Relaxed structures from a DFT study of interstitial H near the interface of Si3N4 on the polar faces of Al0.25Ga0.75N

They can include metastable forms and reference structures, such as a clean host or a free molecule. Learned potentials proposed many of the starting structures, and made any amorphous part.

A periodic cell (Al20Ga55H22N146Si50, charge -1), relaxed in r2SCAN:
293
Lattice="11.4786 0 0 -0.4415 11.4701 0 -0.3003 -0.2072 23.7841" pbc="T T T"
H 7.258 10.335 0.013
N 10.198 1.202 0.462
N 0.043 6.636 0.522
N 9.175 4.41 0.669
N 6.992 1.984 0.778
N 3.837 2.715 0.827
N 0.753 3.52 0.825
N 6.098 5.025 0.76
N 2.129 8.903 0.823
N 10.566 9.692 0.802
N 4.306 11.083 0.777
N 1.645 0.412 0.918
N 3.111 5.809 0.911
N 8.296 7.371 0.9
N 5.244 8.053 0.891
N 7.467 10.43 0.996
Al 0.41 1.67 1.339
Ga 8.741 2.506 1.253
Ga 10.132 7.869 1.306
Al 9.249 10.972 1.307
Ga 6.537 0.285 1.433
Ga 3.358 0.899 1.444
Ga 5.69 3.191 1.407
Ga 2.587 4.104 1.443
Ga 10.954 4.873 1.388
Ga 7.842 5.573 1.449
Al 4.772 6.276 1.429
Ga 1.799 7.052 1.357
Al 0.845 10.188 1.409
Ga 6.986 8.637 1.535
Ga 3.899 9.333 1.499
N 0.356 1.734 3.24
N 9.223 10.944 3.22
N 8.793 2.528 3.255
N 10.972 4.85 3.287
N 4.849 6.338 3.337
N 1.739 7.11 3.335
N 10.088 7.862 3.252
N 0.865 10.07 3.316
N 6.524 0.215 3.374
N 3.488 0.963 3.384
N 5.661 3.326 3.358
N 2.579 4.061 3.376
N 7.84 5.549 3.366
N 6.947 8.623 3.438
N 3.892 9.322 3.42
Ga 1.684 0.439 3.926
Ga 10.098 1.246 3.938
Ga 6.999 2.025 3.944
Ga 0.807 3.503 3.935
Al 3.063 5.836 3.896
Ga 10.545 9.655 3.922
Ga 3.892 2.77 4.01
Ga 9.23 4.299 3.979
Al 6.099 5.064 3.972
Ga -0.043 6.629 3.953
Ga 8.333 7.351 3.971
Al 5.218 8.082 4.009
Al 2.132 8.836 4.014
Ga 7.454 10.44 3.968
Ga 4.338 11.148 4.041
N 0.761 3.458 5.848
N 3.087 5.867 5.775
N 1.699 0.434 5.893
N 10.085 1.225 5.888
N 6.992 1.971 5.909
N 3.875 2.776 5.946
N 9.312 4.321 5.922
N 6.138 5.046 5.856
N -0.1 6.634 5.86
N 8.318 7.375 5.906
N 5.199 8.145 5.887
N 2.154 8.803 5.912
N 10.527 9.675 5.873
N 7.417 10.464 5.919
N 4.362 11.131 5.99
Al 6.543 0.223 6.529
Ga 0.384 1.715 6.54
Ga 8.781 2.53 6.511
Ga 5.655 3.271 6.532
Ga 2.49 4.135 6.549
Ga 7.91 5.556 6.495
Ga 4.799 6.327 6.5
Al 1.686 6.953 6.53
Ga 10.096 7.896 6.51
Ga 6.97 8.653 6.502
Al 3.874 9.352 6.522
Ga 0.843 10.113 6.545
Ga 9.205 10.927 6.538
Ga 3.448 0.984 6.562
Al 11.14 4.851 6.561
H 1.262 5.335 7.147
N 6.54 0.219 8.436
N 7.822 5.561 8.436
N 1.737 7.146 8.436
N 3.929 9.338 8.417
N 3.428 1 8.533
N 0.42 1.706 8.526
N 8.757 2.502 8.459
N 5.64 3.285 8.498
N 2.64 3.985 8.534
N 10.954 4.785 8.475
N 4.826 6.32 8.472
N 10.108 7.915 8.465
N 6.946 8.63 8.45
N 0.846 10.205 8.527
N 9.213 10.92 8.495
Ga 9.184 4.313 9.039
Al 6.104 5.039 9.044
Ga -0.031 6.604 9.03
Ga 8.32 7.362 9.009
Al 5.221 8.092 9.025
Ga 10.094 1.244 9.104
Ga 6.986 2.001 9.086
Al 3.913 2.75 9.114
Ga 0.847 3.529 9.134
Ga 3.012 5.816 9.091
Ga 2.159 8.882 9.124
Ga 7.43 10.411 9.078
Ga 4.313 11.136 9.058
Al 1.72 0.464 9.166
Ga 10.563 9.694 9.178
N 6.127 5.008 10.944
N 8.344 7.386 10.924
N 5.211 8.091 10.918
N 3.914 2.761 11.021
N 9.181 4.315 10.97
N 2.966 5.847 11.049
N -0.02 6.652 10.961
N 7.434 10.413 11.044
N 4.268 11.053 11.007
N 1.696 0.464 11.107
N 10.072 1.301 11.056
N 7.043 1.98 11.067
N 0.817 3.498 11.148
N 2.184 8.821 11.1
N 10.561 9.76 11.21
Ga 10.962 4.871 11.517
Ga 6.47 0.168 11.584
Al 8.786 2.58 11.582
Ga 5.679 3.235 11.63
Ga 7.857 5.625 11.582
Ga 4.781 6.276 11.554
Ga 10.098 7.907 11.601
Ga 6.984 8.599 11.559
Al 3.932 9.273 11.609
Ga 3.489 0.971 11.711
Al 0.353 1.714 11.659
Al 1.67 7.08 11.674
Ga 9.135 11.029 11.745
Ga 2.605 4.061 11.777
Ga 0.944 10.126 11.868
H 0.223 1.504 13.237
H 3.791 1.137 13.305
N 6.092 -0.008 13.416
N 8.94 2.945 13.392
N 10.789 5.206 13.453
N 8.071 5.775 13.503
N 5.006 6.112 13.456
N 9.99 7.824 13.498
N 6.978 8.287 13.452
N 1.393 7.155 13.552
N 4.058 8.695 13.563
N 5.576 3.147 13.728
N 2.952 4.275 13.659
N 9.016 0 13.806
N 1.575 9.836 13.824
H -0.018 4.539 13.864
Si 9.145 4.568 13.931
H 6.547 3.389 13.955
Si 8.393 7.419 14.005
Si 5.488 7.62 14.042
H 4.263 9.629 13.955
Si -0.216 6.844 14.112
Si 4.555 4.657 14.208
H 0.439 2.651 14.288
Si 2.381 8.346 14.316
Si 5.576 1.333 14.423
H 9.316 10.972 14.351
Si 6.951 11.184 14.483
Si 8.826 1.72 14.567
N 0.548 3.385 15.002
N 7.243 1.384 15.137
Si 2.17 3.897 15.116
Si 0.892 10.605 15.114
N 1.518 0.807 15.38
N 10.666 10.648 15.537
N 9.198 4.323 15.602
N 3.365 2.736 15.708
N 8.462 7.861 15.715
N 4.648 0.455 15.768
N 10.085 1.836 15.773
N 5.686 7.654 15.757
N 6.584 10.178 15.789
N 4.707 4.835 15.943
N -0.385 6.795 15.868
Si 10.611 3.458 16.022
N 2.803 8.047 16.01
Si -0.108 0.81 16.136
Si 3.018 1.175 16.143
H 9.046 5.12 16.206
N 1.947 5.252 16.246
Si 7.032 8.59 16.294
Si 9.804 7.587 16.748
Si 4.368 7.928 16.748
Si 4.536 3.343 16.834
N 1.282 10.026 16.757
Si 5.263 10.864 16.775
H 6.414 2.058 16.912
Si 0.497 5.753 17.001
Si 3.441 5.393 17.05
Si -0.369 10.202 17.156
N 4.243 9.574 17.389
N 11.07 4.209 17.464
Si 2.506 9.165 17.453
N 5.694 2.363 17.574
H 6.811 6.047 17.686
N 2.592 1.349 17.791
N 10.298 8.918 17.796
N -0.15 0.319 17.864
N 9.397 6.436 17.94
N 6.853 0.121 18.03
N 4.052 6.7 17.951
N 7.082 8.768 18.008
N 3.491 4.003 18.052
H 2.033 0.614 18.197
N 0.605 6.746 18.439
H 8.748 2.137 18.489
Si 7.926 5.992 18.644
Si 7.369 10.36 18.735
Si 2.668 2.732 18.79
Si 10.059 3.886 18.902
Si 5.915 1.278 19.005
N 9.638 2.205 18.978
N 8.351 4.428 19.188
Si 10.567 6.512 19.223
N 2.106 8.847 19.19
Si 10.358 0.686 19.279
N 8.975 10.671 19.362
Si 10.108 9.296 19.498
Si 6.499 8.126 19.572
Si 4.272 6.277 19.672
N 4.976 -0.061 19.806
N 1.29 3.026 19.815
Si 1.604 7.266 19.792
N 10.926 4.977 19.927
N 3.805 2.305 19.98
N 5.423 4.903 20.01
N 2.563 5.857 20.125
N 7.497 6.861 20.098
N 4.891 7.923 20.125
N 6.396 2.478 20.223
N 9.899 7.77 20.169
N 6.636 9.755 20.172
Si 7.109 4.045 20.289
N 2.14 0.318 20.362
Si 1.717 10.062 20.436
Si 1.121 4.651 20.464
N -0.03 9.888 20.453
Si 3.772 0.743 20.649
Si 4.892 3.373 20.607
Si 4.779 9.74 20.657
Si 1.125 1.596 20.905
N 10.985 0.935 20.995
H -0.389 10.705 20.966
Si 8.694 7.372 21.32
N 0.705 7.367 21.408
H 0.165 8.232 21.369
N 3.137 9.878 21.529
Si 7.259 10.096 21.771
N 8.363 0.285 22.009
N 7.349 4.319 22.025
N 0.772 4.829 22.174
N 9.545 6.028 22.206
N 8.206 8.748 22.166
N 4.074 0.943 22.325
N 4.51 3.648 22.262
N 5.528 10.15 22.259
H 7.563 0.824 22.362
Si 9.803 1.258 22.377
N 1.67 2.299 22.386
N 10.107 3.037 22.366
H 5.476 6.136 22.387
Si -0.163 6.242 22.498
Si 8.957 4.404 22.683
Si 5.769 4.747 22.797
Si 4.049 10.83 22.815
Si 3.426 2.413 22.895
Si 0.371 3.35 22.891
H 1.911 8.686 23.587
H 10.224 9.475 23.561
H 7.925 7.311 23.674
H 4.97 7.919 23.656

A periodic cell (Al20Ga55H22N146Si50, charge -1), relaxed in r2SCAN:
293
Lattice="11.4786 0 0 -0.4415 11.4701 0 -0.3003 -0.2072 23.7841" pbc="T T T"
H 7.312 10.319 0.021
N 10.198 1.204 0.478
N 0.046 6.638 0.515
N 9.184 4.413 0.683
N 6.999 1.975 0.785
N 3.843 2.714 0.834
N 0.755 3.536 0.837
N 6.098 5.019 0.768
N 2.124 8.903 0.8
N 10.561 9.692 0.78
N 4.305 11.074 0.783
N 1.642 0.448 0.873
N 3.129 5.787 0.859
N 8.272 7.366 0.877
N 5.228 8.048 0.915
N 7.478 10.422 1.011
Al 0.413 1.691 1.35
Ga 8.748 2.5 1.256
Ga 1.821 7.037 1.329
Ga 10.115 7.866 1.283
Al 9.262 10.963 1.339
Ga 6.54 0.271 1.433
Ga 3.356 0.895 1.435
Ga 5.696 3.183 1.403
Ga 2.593 4.107 1.449
Ga 10.963 4.897 1.421
Ga 7.84 5.573 1.448
Al 4.764 6.266 1.439
Al 0.844 10.217 1.359
Ga 6.975 8.632 1.543
Ga 3.873 9.327 1.526
N 10.028 7.828 3.208
N 0.884 10.165 3.238
N 9.248 10.923 3.247
N 0.363 1.776 3.263
N 8.801 2.516 3.259
N 10.978 4.887 3.329
N 1.808 7.049 3.28
N 6.526 0.197 3.377
N 3.501 0.96 3.378
N 5.671 3.315 3.359
N 2.591 4.048 3.396
N 7.824 5.536 3.367
N 4.835 6.317 3.362
N 6.923 8.615 3.449
N 3.847 9.307 3.444
Ga 1.69 0.464 3.907
Ga 10.111 1.227 3.938
Ga 7.006 2.006 3.931
Ga 9.226 4.299 3.95
Al 3.057 5.817 3.916
Ga 10.634 9.574 3.948
Ga 3.911 2.749 3.983
Ga 0.803 3.546 3.958
Al 6.094 5.052 3.971
Ga 0.007 6.737 4.014
Ga 8.319 7.343 3.955
Al 5.187 8.081 4.011
Al 1.992 8.812 4.026
Ga 7.473 10.428 3.966
Ga 4.329 11.119 4.031
H 0.393 8.357 4.622
N 3.002 5.844 5.85
N 1.698 0.454 5.89
N 10.098 1.235 5.898
N 6.99 1.957 5.906
N 3.899 2.749 5.931
N 0.782 3.533 5.923
N 9.252 4.294 5.907
N 6.111 5.042 5.86
N 8.347 7.361 5.902
N 5.203 8.126 5.897
N 10.511 9.683 5.925
N 7.419 10.458 5.925
N -0.032 6.509 6
N 2.208 8.858 5.954
N 4.375 11.134 5.99
Al 6.548 0.214 6.527
Ga 8.763 2.501 6.509
Ga 5.673 3.259 6.529
Ga 2.57 4.051 6.517
Al 10.984 4.78 6.534
Ga 7.883 5.561 6.489
Ga 4.776 6.321 6.513
Al 1.718 7.097 6.502
Ga 10.135 7.872 6.524
Ga 6.989 8.64 6.494
Al 3.914 9.369 6.533
Ga 0.835 10.131 6.549
Ga 3.454 0.959 6.558
Ga 0.391 1.729 6.552
Ga 9.202 10.929 6.55
N 6.54 0.216 8.438
N 10.994 4.772 8.438
N 7.832 5.553 8.433
N 1.735 7.091 8.398
N 6.954 8.623 8.449
N 3.94 9.331 8.431
N 3.426 1 8.53
N 0.423 1.694 8.535
N 8.759 2.5 8.459
N 5.635 3.283 8.495
N 2.615 4.004 8.487
N 4.833 6.314 8.48
N 10.111 7.908 8.48
N 0.853 10.191 8.535
N 9.209 10.921 8.511
Ga 9.2 4.308 9.031
Al 6.113 5.032 9.046
Ga -0.035 6.595 9.019
Ga 8.323 7.359 9.011
Al 5.232 8.088 9.03
Ga 10.092 1.237 9.112
Ga 6.985 1.996 9.089
Al 3.902 2.755 9.099
Ga 0.848 3.509 9.134
Ga 3.027 5.811 9.09
Ga 2.163 8.857 9.107
Ga 7.429 10.406 9.082
Ga 4.315 11.136 9.066
Al 1.723 0.451 9.171
Ga 10.562 9.692 9.181
N 6.133 5.001 10.944
N 8.347 7.379 10.925
N 5.217 8.084 10.92
N 3.907 2.764 11.005
N 9.194 4.311 10.958
N 2.97 5.839 11.042
N -0.013 6.64 10.95
N 7.433 10.409 11.05
N 4.266 11.05 11.011
N 1.695 0.456 11.105
N 10.074 1.297 11.062
N 7.043 1.978 11.067
N 0.823 3.492 11.141
N 2.185 8.805 11.084
N 10.563 9.754 11.212
Ga 10.97 4.865 11.522
Ga 6.47 0.165 11.59
Al 8.789 2.577 11.581
Ga 5.675 3.23 11.627
Ga 7.864 5.62 11.581
Ga 4.788 6.271 11.555
Ga 10.103 7.899 11.597
Ga 6.988 8.594 11.562
Al 3.932 9.266 11.603
Ga 3.485 0.969 11.711
Al 0.356 1.706 11.66
Al 1.673 7.07 11.672
Ga 9.136 11.023 11.749
Ga 2.608 4.057 11.782
Ga 0.947 10.115 11.864
H 0.229 1.509 13.238
H 3.761 1.136 13.296
N 6.094 0 13.421
N 8.942 2.945 13.389
N 10.793 5.201 13.453
N 8.075 5.771 13.5
N 5.009 6.11 13.455
N 1.396 7.15 13.548
N 9.993 7.818 13.495
N 6.981 8.283 13.452
N 4.059 8.692 13.558
N 5.577 3.144 13.725
N 2.955 4.275 13.658
N 9.02 -0.002 13.807
N 1.576 9.831 13.819
H 6.55 3.391 13.944
H -0.016 4.534 13.869
Si 9.148 4.566 13.934
H 4.263 9.627 13.95
Si 8.397 7.416 14.005
Si 5.49 7.619 14.043
Si -0.213 6.841 14.114
Si 4.558 4.656 14.21
H 0.444 2.65 14.29
Si 2.384 8.343 14.315
Si 5.592 1.338 14.437
H 9.32 10.972 14.355
Si 6.956 11.184 14.486
Si 8.835 1.72 14.567
N 0.552 3.387 15.002
N 7.253 1.386 15.142
Si 2.173 3.897 15.119
Si 0.895 10.602 15.111
N 1.524 0.805 15.377
N 10.669 10.648 15.534
N 9.202 4.321 15.603
N 3.369 2.736 15.707
N 8.465 7.859 15.714
N 4.654 0.459 15.769
N 10.093 1.836 15.77
N 5.689 7.655 15.756
N 6.588 10.178 15.79
N 4.709 4.835 15.944
N -0.383 6.793 15.867
Si 10.616 3.457 16.025
N 2.806 8.045 16.007
Si -0.103 0.808 16.137
Si 3.022 1.175 16.143
H 9.048 5.117 16.209
N 1.951 5.253 16.245
Si 7.036 8.589 16.296
Si 9.806 7.585 16.749
Si 4.37 7.928 16.748
Si 4.538 3.344 16.837
N 1.284 10.022 16.752
Si 5.267 10.864 16.779
H 6.423 2.064 16.921
Si 0.5 5.752 17.003
Si 3.443 5.393 17.053
Si -0.367 10.2 17.155
N 4.244 9.575 17.386
N 11.075 4.208 17.465
Si 2.508 9.164 17.454
N 5.696 2.366 17.578
H 6.815 6.044 17.687
N 2.594 1.35 17.791
N 10.298 8.918 17.794
N -0.146 0.317 17.863
N 9.4 6.433 17.94
N 6.852 0.123 18.031
N 4.056 6.7 17.951
N 7.084 8.769 18.009
N 3.492 4.002 18.052
H 2.036 0.614 18.197
N 0.608 6.748 18.437
H 8.744 2.137 18.509
Si 7.929 5.991 18.647
Si 7.37 10.362 18.737
Si 2.672 2.731 18.794
Si 10.062 3.886 18.905
Si 5.913 1.279 19.01
N 9.644 2.206 18.978
N 8.356 4.427 19.194
Si 10.57 6.512 19.224
N 2.107 8.849 19.189
Si 10.363 0.686 19.284
N 8.977 10.673 19.361
Si 10.108 9.297 19.499
Si 6.501 8.127 19.575
Si 4.276 6.277 19.676
N 4.976 -0.061 19.808
N 1.296 3.026 19.817
Si 1.606 7.267 19.794
N 10.932 4.977 19.926
N 3.815 2.302 19.977
N 5.426 4.903 20.012
N 2.566 5.858 20.123
N 7.499 6.862 20.098
N 4.894 7.924 20.125
N 6.403 2.478 20.227
N 9.9 7.77 20.167
N 6.637 9.757 20.172
Si 7.115 4.045 20.299
N 2.141 0.321 20.366
N -0.029 9.891 20.45
Si 1.718 10.065 20.437
Si 1.125 4.651 20.468
Si 4.897 3.372 20.612
Si 3.775 0.742 20.656
Si 4.78 9.741 20.661
Si 1.127 1.599 20.914
N 10.988 0.936 21.001
H -0.387 10.705 20.966
Si 8.697 7.372 21.322
N 0.706 7.367 21.404
H 0.168 8.233 21.368
N 3.137 9.879 21.529
Si 7.259 10.099 21.774
N 8.367 0.286 22.018
N 7.352 4.32 22.035
N 0.772 4.831 22.173
N 9.547 6.028 22.204
N 8.209 8.752 22.159
N 4.074 0.941 22.332
N 4.515 3.644 22.265
N 5.528 10.149 22.26
H 7.569 0.823 22.38
Si 9.808 1.258 22.391
N 1.675 2.31 22.388
N 10.112 3.037 22.377
H 5.477 6.135 22.394
Si -0.162 6.243 22.5
Si 8.962 4.405 22.697
Si 5.768 4.747 22.805
Si 4.049 10.826 22.822
Si 3.427 2.414 22.902
Si 0.374 3.358 22.902
H 10.186 9.477 23.541
H 1.929 8.681 23.566
H 7.874 7.299 23.653
H 4.946 7.909 23.679

A periodic cell (Al20Ga55H22N146Si50, charge -1), relaxed in r2SCAN:
293
Lattice="11.4786 0 0 -0.4415 11.4701 0 -0.3003 -0.2072 23.7841" pbc="T T T"
H 7.312 10.255 0.03
N 10.202 1.194 0.478
N 0.022 6.629 0.516
N 9.172 4.407 0.675
N 6.101 5.012 0.743
N 6.999 1.975 0.767
N 3.833 2.725 0.832
N 0.755 3.523 0.843
N 2.126 8.901 0.806
N 10.572 9.677 0.834
N 4.31 11.106 0.755
N 3.104 5.813 0.867
N 8.29 7.373 0.926
N 5.242 8.045 0.875
N 1.64 0.408 0.953
N 7.474 10.404 1.015
Ga 8.743 2.496 1.248
Ga 1.784 7.044 1.333
Ga 10.129 7.857 1.339
Al 9.255 10.957 1.33
Ga 6.548 0.271 1.416
Ga 3.361 0.904 1.446
Al 0.414 1.676 1.366
Ga 5.695 3.183 1.397
Ga 10.951 4.871 1.401
Ga 7.832 5.571 1.448
Al 4.766 6.261 1.41
Al 0.858 10.174 1.441
Ga 2.594 4.133 1.477
Ga 3.905 9.347 1.454
Ga 6.957 8.618 1.583
N 9.233 10.928 3.243
N 0.371 1.754 3.279
N 8.797 2.507 3.253
N 10.955 4.828 3.31
N 4.883 6.272 3.286
N 1.642 7.087 3.278
N 10.067 7.843 3.296
N 3.916 9.421 3.344
N 0.897 10.044 3.347
N 6.547 0.214 3.365
N 3.489 0.99 3.387
N 5.675 3.304 3.353
N 2.591 4.12 3.42
N 7.84 5.534 3.368
N 6.889 8.597 3.482
Ga 1.697 0.422 3.922
Ga 10.107 1.235 3.942
Ga 7.006 2.007 3.932
Ga 10.573 9.637 3.931
Ga 3.895 2.792 3.987
Ga 0.829 3.532 3.963
Ga 9.206 4.277 3.952
Al 6.097 5.045 3.952
Al 3.071 5.971 3.971
Ga -0.061 6.604 3.97
Ga 8.294 7.347 3.98
Al 5.064 8.037 4.043
Al 2.236 8.758 4.015
Ga 7.442 10.41 3.971
Ga 4.35 11.172 4.011
H 3.462 7.564 4.58
N 1.692 0.462 5.9
N 10.096 1.226 5.898
N 6.988 1.956 5.908
N 3.896 2.743 5.936
N 0.77 3.537 5.925
N 9.252 4.296 5.907
N 6.103 5.042 5.852
N 2.983 5.797 5.917
N -0.028 6.556 5.937
N 8.34 7.355 5.921
N 5.223 8.138 5.945
N 2.141 8.869 5.944
N 10.532 9.651 5.888
N 7.424 10.458 5.928
N 4.37 11.126 5.979
Al 6.545 0.209 6.528
Ga 8.762 2.497 6.512
Ga 5.667 3.261 6.528
Ga 2.564 4.03 6.54
Al 10.985 4.801 6.518
Ga 7.868 5.556 6.492
Ga 4.765 6.323 6.524
Al 1.725 7.093 6.504
Ga 10.118 7.869 6.525
Ga 6.986 8.643 6.51
Al 3.891 9.36 6.531
Ga 9.21 10.914 6.537
Ga 3.456 0.957 6.556
Ga 0.384 1.736 6.554
Ga 0.827 10.148 6.553
N 6.535 0.214 8.439
N 10.991 4.789 8.422
N 7.825 5.551 8.435
N 1.721 7.094 8.399
N 3.921 9.331 8.428
N 3.421 0.998 8.531
N 0.415 1.698 8.536
N 8.757 2.5 8.46
N 5.63 3.282 8.496
N 2.606 3.993 8.509
N 4.828 6.311 8.492
N 10.107 7.909 8.477
N 6.953 8.627 8.465
N 0.84 10.197 8.54
N 9.211 10.915 8.498
Ga 9.198 4.311 9.025
Ga -0.042 6.601 9.029
Ga 8.317 7.357 9.014
Al 5.225 8.089 9.025
Ga 10.087 1.233 9.109
Ga 6.979 1.996 9.088
Al 3.898 2.751 9.106
Ga 0.837 3.513 9.137
Al 6.106 5.03 9.051
Ga 3.019 5.808 9.087
Ga 2.149 8.86 9.11
Ga 7.428 10.407 9.083
Ga 4.307 11.134 9.065
Al 1.717 0.455 9.173
Ga 10.557 9.692 9.187
N 6.128 4.999 10.948
N 8.343 7.378 10.927
N 5.209 8.087 10.919
N 3.903 2.762 11.011
N 9.192 4.311 10.954
N 2.962 5.84 11.041
N -0.021 6.641 10.955
N 7.43 10.411 11.05
N 4.26 11.049 11.011
N 1.689 0.458 11.108
N 10.067 1.294 11.058
N 7.038 1.978 11.066
N 0.812 3.494 11.143
N 2.176 8.806 11.086
N 10.555 9.754 11.215
Ga 10.963 4.866 11.527
Ga 6.464 0.165 11.588
Al 8.784 2.578 11.578
Ga 5.671 3.229 11.63
Ga 7.859 5.619 11.581
Ga 4.78 6.272 11.551
Ga 10.096 7.9 11.602
Ga 6.981 8.595 11.559
Al 3.925 9.266 11.603
Ga 3.481 0.969 11.713
Al 0.348 1.707 11.659
Al 1.667 7.07 11.675
Ga 2.6 4.057 11.779
Ga 9.129 11.024 11.754
Ga 0.94 10.117 11.866
H 0.216 1.508 13.238
H 3.762 1.136 13.299
N 6.087 -0.001 13.419
N 8.936 2.945 13.387
N 10.786 5.202 13.456
N 8.068 5.771 13.501
N 5 6.111 13.453
N 1.388 7.151 13.55
N 9.986 7.819 13.498
N 6.974 8.283 13.45
N 4.051 8.693 13.557
N 5.569 3.145 13.726
N 2.945 4.276 13.656
N 9.013 -0.002 13.807
N 1.569 9.831 13.818
H 6.54 3.392 13.948
H -0.023 4.535 13.872
Si 9.141 4.566 13.935
H 4.255 9.629 13.949
Si 8.389 7.416 14.005
Si 5.482 7.619 14.04
Si -0.22 6.842 14.116
Si 4.548 4.657 14.207
H 0.434 2.648 14.29
Si 2.377 8.344 14.315
Si 5.58 1.337 14.433
H 9.312 10.973 14.357
Si 6.947 11.185 14.484
Si 8.826 1.721 14.565
N 0.543 3.385 15.001
N 7.244 1.386 15.138
Si 2.164 3.899 15.116
Si 0.886 10.602 15.11
N 1.514 0.804 15.373
N 10.661 10.646 15.534
N 9.194 4.32 15.604
N 3.359 2.737 15.703
N 8.457 7.859 15.714
N 4.644 0.459 15.767
N 10.083 1.835 15.769
N 5.68 7.655 15.753
N 6.579 10.178 15.787
N 4.699 4.837 15.94
N -0.391 6.794 15.868
Si 10.608 3.456 16.025
N 2.798 8.045 16.006
Si -0.112 0.807 16.135
Si 3.011 1.177 16.14
H 9.039 5.115 16.209
N 1.94 5.255 16.241
Si 7.027 8.59 16.294
Si 9.797 7.586 16.749
Si 4.362 7.929 16.746
Si 4.528 3.346 16.832
N 1.276 10.023 16.752
Si 5.258 10.864 16.776
H 6.413 2.067 16.913
Si 3.433 5.397 17.048
Si 0.491 5.753 17.003
Si -0.375 10.2 17.155
N 4.236 9.575 17.384
N 11.067 4.208 17.465
Si 2.5 9.163 17.453
N 5.687 2.367 17.57
H 6.807 6.046 17.681
N 2.576 1.355 17.784
N 10.29 8.918 17.795
N -0.155 0.317 17.861
N 9.392 6.435 17.94
N 4.046 6.702 17.949
N 6.845 0.124 18.026
N 3.48 4.006 18.046
N 7.075 8.77 18.006
H 2.021 0.619 18.193
N 0.598 6.747 18.439
H 8.739 2.136 18.504
Si 7.919 5.991 18.643
Si 7.363 10.363 18.734
Si 2.659 2.735 18.787
Si 10.054 3.887 18.904
Si 5.903 1.28 19.002
N 9.637 2.206 18.977
N 8.347 4.426 19.183
Si 10.56 6.513 19.226
N 2.098 8.848 19.188
Si 10.355 0.686 19.282
N 8.969 10.674 19.36
Si 10.1 9.297 19.499
Si 6.493 8.128 19.572
Si 4.268 6.277 19.673
N 4.966 -0.061 19.797
N 1.288 3.028 19.82
Si 1.596 7.266 19.794
N 10.921 4.977 19.926
N 3.809 2.303 19.96
N 5.419 4.902 20.003
N 2.558 5.859 20.125
N 7.488 6.861 20.094
N 4.885 7.925 20.121
N 6.393 2.476 20.218
N 9.887 7.772 20.17
N 6.632 9.757 20.17
Si 7.107 4.04 20.287
N 2.131 0.323 20.357
Si 1.711 10.067 20.433
Si 1.114 4.652 20.471
N -0.036 9.889 20.45
Si 3.764 0.746 20.641
Si 4.887 3.372 20.602
Si 4.772 9.743 20.654
Si 1.118 1.599 20.911
N 10.98 0.934 20.998
H -0.395 10.704 20.966
Si 8.682 7.37 21.323
N 0.692 7.363 21.405
H 0.155 8.229 21.367
N 3.131 9.888 21.522
Si 7.25 10.1 21.773
N 8.363 0.284 22.021
N 7.348 4.311 22.02
N 0.76 4.827 22.177
N 9.531 6.023 22.2
N 8.192 8.746 22.168
N 4.066 0.956 22.314
N 4.502 3.651 22.253
N 5.521 10.158 22.25
H 7.567 0.82 22.389
Si 9.804 1.253 22.39
N 1.663 2.299 22.393
N 10.107 3.032 22.38
H 5.482 6.133 22.377
Si -0.18 6.238 22.499
Si 8.952 4.398 22.688
Si 5.768 4.743 22.787
Si 4.048 10.848 22.804
Si 3.419 2.422 22.9
Si 0.369 3.351 22.908
H 4.995 7.906 23.641
H 1.889 8.69 23.569
H 10.241 9.455 23.594
H 7.918 7.332 23.702
